Relaxed structures from a DFT study of these cases:
- an antiparallel bilayer of PtS2 in AbC AcB stacking; at -2% biaxial strain, sites lettered from the bottom, anions in capitals
- an antiparallel bilayer of PtS2 midway between AbC AcB and AbC BaC stacking; at -2% biaxial strain, sites lettered from the bottom, anions in capitals
- an antiparallel bilayer of PtS2 in AbC CbA stacking; at -2% biaxial strain, sites lettered from the bottom, anions in capitals
- an antiparallel bilayer of PtS2 sliding from AbC AcB to AbC BaC stacking; at -2% biaxial strain, sites lettered from the bottom, anions in capitals
- an antiparallel bilayer of PtS2 with its upper layer shifted 1/6 of the cell's long diagonal from AbC CbA stacking; at -2% biaxial strain, sites lettered from the bottom, anions in capitals
- an antiparallel bilayer of PtS2 with its upper layer shifted 5/12 of the cell's long diagonal from AbC CbA stacking; at -2% biaxial strain, sites lettered from the bottom, anions in capitals

They can include metastable forms, forms that only their symmetry keeps from distorting, and reference structures, such as a clean host or a free molecule. Many lattices were held, and may come from another functional.

A free-standing sheet (1 Pt and 2 S atoms), relaxed in r2SCAN+rVV10:
3
Lattice="2.9936 -1.7284 0 2.9936 1.7284 0 0 0 17" pbc="T T F"
S 0 0 7.213
Pt 1.996 0 8.5
S 3.991 0 9.787

A free-standing sheet (2 Pt and 4 S atoms), relaxed in r2SCAN+rVV10:
6
Lattice="2.9936 -1.7284 0 2.9936 1.7284 0 0 0 23" pbc="T T F"
S 0 0 7.05
Pt 1.996 0 8.338
S 3.991 0 9.625
S 3.991 0 13.375
Pt 1.996 0 14.662
S 0 0 15.95

A free-standing sheet (2 Pt and 4 S atoms), relaxed in r2SCAN+rVV10 with the layers' lateral shift held:
6
Lattice="2.9936 -1.7284 0 2.9936 1.7284 0 0 0 23" pbc="T T F"
S 0.002 0 7.204
Pt 1.998 0 8.492
S 3.988 0 9.778
S 4.992 0 13.222
Pt 2.992 0 14.509
S 0.996 0 15.796

A free-standing sheet (2 Pt and 4 S atoms), relaxed in r2SCAN+rVV10:
6
Lattice="2.9936 -1.7284 0 2.9936 1.7284 0 0 0 23" pbc="T T F"
S 0 0 7.433
Pt 1.996 0 8.724
S 3.991 0 10.006
S 0 0 12.992
Pt 3.991 0 14.277
S 1.996 0 15.567

A free-standing sheet (2 Pt and 4 S atoms), relaxed in r2SCAN+rVV10 with the layers' lateral shift held:
6
Lattice="2.9936 -1.7284 0 2.9936 1.7284 0 0 0 23" pbc="T T F"
S 0 0 7.392
Pt 1.994 0 8.682
S 3.993 0 9.966
S 0.498 0 13.034
Pt 4.49 0 14.319
S 2.496 0 15.608

A free-standing sheet (2 Pt and 4 S atoms), relaxed in r2SCAN+rVV10 with the layers' lateral shift held:
6
Lattice="2.9936 -1.7284 0 2.9936 1.7284 0 0 0 23" pbc="T T F"
S 0 0 7.366
Pt 1.995 0 8.655
S 3.992 0 9.94
S 0.999 0 13.06
Pt 4.988 0 14.345
S 2.994 0 15.634

A free-standing sheet (1 Pt and 2 S atoms), relaxed in r2SCAN+rVV10:
3
Lattice="2.9727 -1.7284 0 2.9727 1.7284 0 0 0 17" pbc="T T F"
S 5.94 0 7.206
Pt 1.982 0 8.5
S 3.969 0 9.794

A free-standing sheet (1 Pt and 2 S atoms), relaxed in r2SCAN+rVV10:
3
Lattice="3.0146 -1.7284 0 3.0146 1.7284 0 0 0 17" pbc="T T F"
S 0.005 0 7.22
Pt 2.01 0 8.5
S 4.015 0 9.78

A free-standing sheet (1 Pt and 2 S atoms), relaxed in rev-vdW-DF2:
3
Lattice="3.01 -1.7378 0 3.01 1.7378 0 0 0 17" pbc="T T F"
S 0 0 7.211
Pt 2.007 0 8.5
S 4.013 0 9.789

A free-standing sheet (2 Pt and 4 S atoms), relaxed in rev-vdW-DF2:
6
Lattice="3.01 -1.7378 0 3.01 1.7378 0 0 0 23" pbc="T T F"
S 0 0 7.086
Pt 2.007 0 8.377
S 4.013 0 9.668
S 4.013 0 13.332
Pt 2.007 0 14.623
S 0 0 15.914

A free-standing sheet (2 Pt and 4 S atoms), relaxed in rev-vdW-DF2 with the layers' lateral shift held:
6
Lattice="3.01 -1.7378 0 3.01 1.7378 0 0 0 23" pbc="T T F"
S 0.002 0 7.24
Pt 2.009 0 8.531
S 4.01 0 9.821
S 5.02 0 13.179
Pt 3.009 0 14.469
S 1.001 0 15.76

A free-standing sheet (2 Pt and 4 S atoms), relaxed in rev-vdW-DF2:
6
Lattice="3.01 -1.7378 0 3.01 1.7378 0 0 0 23" pbc="T T F"
S 0 0 7.491
Pt 2.007 0 8.785
S 4.013 0 10.07
S 0 0 12.928
Pt 4.013 0 14.217
S 2.007 0 15.51

A free-standing sheet (2 Pt and 4 S atoms), relaxed in rev-vdW-DF2 with the layers' lateral shift held:
6
Lattice="3.01 -1.7378 0 3.01 1.7378 0 0 0 23" pbc="T T F"
S 0 0 7.449
Pt 2.005 0 8.743
S 4.015 0 10.029
S 0.501 0 12.97
Pt 4.515 0 14.258
S 2.51 0 15.551

A free-standing sheet (2 Pt and 4 S atoms), relaxed in rev-vdW-DF2 with the layers' lateral shift held:
6
Lattice="3.01 -1.7378 0 3.01 1.7378 0 0 0 23" pbc="T T F"
S 0.001 0 7.416
Pt 2.005 0 8.709
S 4.014 0 9.997
S 1.004 0 13.003
Pt 5.015 0 14.291
S 3.011 0 15.584

A free-standing sheet (1 Pt and 2 S atoms), relaxed in rev-vdW-DF2:
3
Lattice="2.9889 -1.7378 0 2.9889 1.7378 0 0 0 17" pbc="T T F"
S 5.973 0 7.203
Pt 1.993 0 8.5
S 3.99 0 9.797

A free-standing sheet (1 Pt and 2 S atoms), relaxed in rev-vdW-DF2:
3
Lattice="3.031 -1.7378 0 3.031 1.7378 0 0 0 17" pbc="T T F"
S 0.005 0 7.217
Pt 2.021 0 8.5
S 4.036 0 9.783

A free-standing sheet (1 Pt and 2 S atoms), relaxed in optB86b-vdW:
3
Lattice="3.0077 -1.7365 0 3.0077 1.7365 0 0 0 17" pbc="T T F"
S 0 0 7.21
Pt 2.005 0 8.5
S 4.01 0 9.79

A free-standing sheet (2 Pt and 4 S atoms), relaxed in optB86b-vdW:
6
Lattice="3.0077 -1.7365 0 3.0077 1.7365 0 0 0 23" pbc="T T F"
S 0 0 7.086
Pt 2.005 0 8.377
S 4.01 0 9.669
S 4.01 0 13.331
Pt 2.005 0 14.623
S 0 0 15.914

A free-standing sheet (2 Pt and 4 S atoms), relaxed in optB86b-vdW with the layers' lateral shift held:
6
Lattice="3.0077 -1.7365 0 3.0077 1.7365 0 0 0 23" pbc="T T F"
S 0.002 0 7.236
Pt 2.007 0 8.529
S 4.007 0 9.819
S 5.016 0 13.18
Pt 3.006 0 14.471
S 1.001 0 15.764

A free-standing sheet (2 Pt and 4 S atoms), relaxed in optB86b-vdW:
6
Lattice="3.0077 -1.7365 0 3.0077 1.7365 0 0 0 23" pbc="T T F"
S 0 0 7.482
Pt 2.005 0 8.778
S 4.01 0 10.063
S 0 0 12.934
Pt 4.01 0 14.224
S 2.005 0 15.518

A free-standing sheet (2 Pt and 4 S atoms), relaxed in optB86b-vdW with the layers' lateral shift held:
6
Lattice="3.0077 -1.7365 0 3.0077 1.7365 0 0 0 23" pbc="T T F"
S 0 0 7.441
Pt 2.003 0 8.736
S 4.012 0 10.023
S 0.5 0 12.976
Pt 4.511 0 14.266
S 2.508 0 15.559

A free-standing sheet (2 Pt and 4 S atoms), relaxed in optB86b-vdW with the layers' lateral shift held:
6
Lattice="3.0077 -1.7365 0 3.0077 1.7365 0 0 0 23" pbc="T T F"
S 0.001 0 7.409
Pt 2.004 0 8.703
S 4.011 0 9.992
S 1.003 0 13.008
Pt 5.012 0 14.297
S 3.008 0 15.591

A free-standing sheet (1 Pt and 2 S atoms), relaxed in optB86b-vdW:
3
Lattice="2.9866 -1.7365 0 2.9866 1.7365 0 0 0 17" pbc="T T F"
S 5.968 0 7.202
Pt 1.991 0 8.5
S 3.987 0 9.798

A free-standing sheet (1 Pt and 2 S atoms), relaxed in optB86b-vdW:
3
Lattice="3.0288 -1.7365 0 3.0288 1.7365 0 0 0 17" pbc="T T F"
S 0.005 0 7.217
Pt 2.019 0 8.5
S 4.033 0 9.783

A free-standing sheet (1 Pt and 2 S atoms), relaxed in LDA:
3
Lattice="2.9862 -1.7241 0 2.9862 1.7241 0 0 0 17" pbc="T T F"
S 0 0 7.242
Pt 1.991 0 8.5
S 3.982 0 9.758

A free-standing sheet (2 Pt and 4 S atoms), relaxed in LDA:
6
Lattice="2.9862 -1.7241 0 2.9862 1.7241 0 0 0 23" pbc="T T F"
S 0 0 7.151
Pt 1.991 0 8.41
S 3.982 0 9.67
S 3.982 0 13.33
Pt 1.991 0 14.59
S 0 0 15.849

A free-standing sheet (2 Pt and 4 S atoms), relaxed in LDA with the layers' lateral shift held:
6
Lattice="2.9862 -1.7241 0 2.9862 1.7241 0 0 0 23" pbc="T T F"
S 0.001 0 7.328
Pt 1.993 0 8.588
S 3.979 0 9.846
S 4.98 0 13.153
Pt 2.985 0 14.413
S 0.994 0 15.672

A free-standing sheet (2 Pt and 4 S atoms), relaxed in LDA:
6
Lattice="2.9862 -1.7241 0 2.9862 1.7241 0 0 0 23" pbc="T T F"
S 0 0 7.635
Pt 1.991 0 8.9
S 3.982 0 10.153
S 0 0 12.844
Pt 3.982 0 14.103
S 1.991 0 15.365

A free-standing sheet (2 Pt and 4 S atoms), relaxed in LDA with the layers' lateral shift held:
6
Lattice="2.9862 -1.7241 0 2.9862 1.7241 0 0 0 23" pbc="T T F"
S 0 0 7.59
Pt 1.988 0 8.853
S 3.984 0 10.108
S 0.497 0 12.89
Pt 4.479 0 14.148
S 2.49 0 15.41

A free-standing sheet (2 Pt and 4 S atoms), relaxed in LDA with the layers' lateral shift held:
6
Lattice="2.9862 -1.7241 0 2.9862 1.7241 0 0 0 23" pbc="T T F"
S 0.001 0 7.551
Pt 1.989 0 8.814
S 3.982 0 10.071
S 0.996 0 12.929
Pt 4.975 0 14.186
S 2.987 0 15.449

A free-standing sheet (1 Pt and 2 S atoms), relaxed in LDA:
3
Lattice="2.9653 -1.7241 0 2.9653 1.7241 0 0 0 17" pbc="T T F"
S 5.926 0 7.234
Pt 1.977 0 8.5
S 3.959 0 9.766

A free-standing sheet (1 Pt and 2 S atoms), relaxed in LDA:
3
Lattice="3.0072 -1.7241 0 3.0072 1.7241 0 0 0 17" pbc="T T F"
S 0.005 0 7.249
Pt 2.005 0 8.5
S 4.005 0 9.751

A free-standing sheet (2 Pt and 4 S atoms), relaxed in r2SCAN+rVV10 with the layers' lateral shift held:
6
Lattice="2.9936 -1.7284 0 2.9936 1.7284 0 0 0 23" pbc="T T F"
S 2.994 1.727 7.289
Pt 1.995 -0.002 8.578
S 3.992 0.003 9.863
S 0.998 0.429 13.137
Pt 4.989 0.434 14.422
S 2.994 0.434 15.711
